Relaxed structures from a DFT study of gaseous AlH3(OMe2); name: (dimethyl ether)trihydridoaluminium

They can include metastable forms and fragments. An ion may have rearranged or come apart. Learned potentials proposed many of the starting structures.

The neutral form of AlH3(OMe2) (1 Al, 2 C, 9 H and 1 O atoms, singlet), relaxed in ωB97X-D3(BJ):
13
pbc="F F F"
Al -1.728 0.476 -0.024
H -1.73 2.045 0.281
H -2.282 -0.047 -1.429
H -1.916 -0.504 1.236
C 0.582 -1.11 -0.761
O 0.212 0.202 -0.316
C 1.063 0.708 0.722
H 0.505 -1.827 0.072
H -0.118 -1.385 -1.559
H 1.612 -1.083 -1.151
H 1.003 0.057 1.609
H 0.7 1.713 0.97
H 2.098 0.757 0.351

The cation of AlH3(OMe2) (1 Al, 2 C, 9 H and 1 O atoms, charge +1, doublet), relaxed in ωB97X-D3(BJ):
13
pbc="F F F"
Al -1.688 0.311 -0.217
H -1.847 1.906 0.269
H -2.369 -0.508 -1.345
H -2.196 0.762 1.314
C 0.757 -1.069 -0.926
O 0.093 -0.087 -0.065
C 0.982 0.533 0.915
H 1.16 -1.869 -0.29
H -0.001 -1.465 -1.614
H 1.555 -0.558 -1.48
H 1.387 -0.255 1.564
H 0.384 1.244 1.499
H 1.783 1.056 0.375

The anion of AlH3(OMe2) (1 Al, 2 C, 9 H and 1 O atoms, charge -1, doublet), relaxed in ωB97X-D3(BJ):
13
pbc="F F F"
Al 2.645 0.347 0.594
H 3.894 0.196 1.639
H 1.537 1.431 1.123
H 1.933 -1.094 0.28
C -1.519 -0.496 0.618
O -1.921 0 -0.644
C -0.801 0.314 -1.454
H -0.958 -1.445 0.519
H -2.432 -0.67 1.209
H -0.861 0.219 1.145
H -0.149 1.066 -0.973
H -0.182 -0.58 -1.651
H -1.185 0.712 -2.406

The neutral form of AlH2(OMe2) (1 Al, 2 C, 8 H and 1 O atoms, doublet), relaxed in ωB97X-D3(BJ):
12
pbc="F F F"
Al -0.22 -1.857 0.758
H 0.353 -1.585 2.233
H 0.693 -2.656 -0.294
C 0.064 0.183 -1.379
O 0.145 -0.032 0.034
C -0.232 1.111 0.809
H 0.398 -0.736 -1.857
H -0.967 0.406 -1.666
H 0.722 1.012 -1.651
H 0.423 1.946 0.552
H -1.275 1.371 0.609
H -0.104 0.838 1.854

The cation of AlH2(OMe2) (1 Al, 2 C, 8 H and 1 O atoms, charge +1, singlet), relaxed in ωB97X-D3(BJ):
12
pbc="F F F"
Al 0.339 -1.718 0.779
H 0.224 -1.599 2.323
H 0.632 -2.735 -0.358
C 0.026 0.17 -1.409
O 0.016 -0.078 0.035
C -0.281 1.122 0.824
H 0.254 -0.775 -1.897
H -0.961 0.528 -1.697
H 0.795 0.911 -1.621
H 0.489 1.863 0.614
H -1.268 1.481 0.536
H -0.264 0.831 1.872

The anion of AlH2(OMe2) (1 Al, 2 C, 8 H and 1 O atoms, charge -1, singlet), relaxed in ωB97X-D3(BJ):
12
pbc="F F F"
Al -0.288 -1.055 -2.589
H 0.842 0.201 -2.464
H 0.456 -2 -1.401
C -1.208 0.441 0.336
O -0.326 0.793 1.387
C 0.962 0.247 1.174
H -0.853 0.834 -0.625
H -2.182 0.877 0.566
H -1.308 -0.649 0.248
H 1.364 0.545 0.198
H 1.606 0.615 1.977
H 0.935 -0.85 1.193
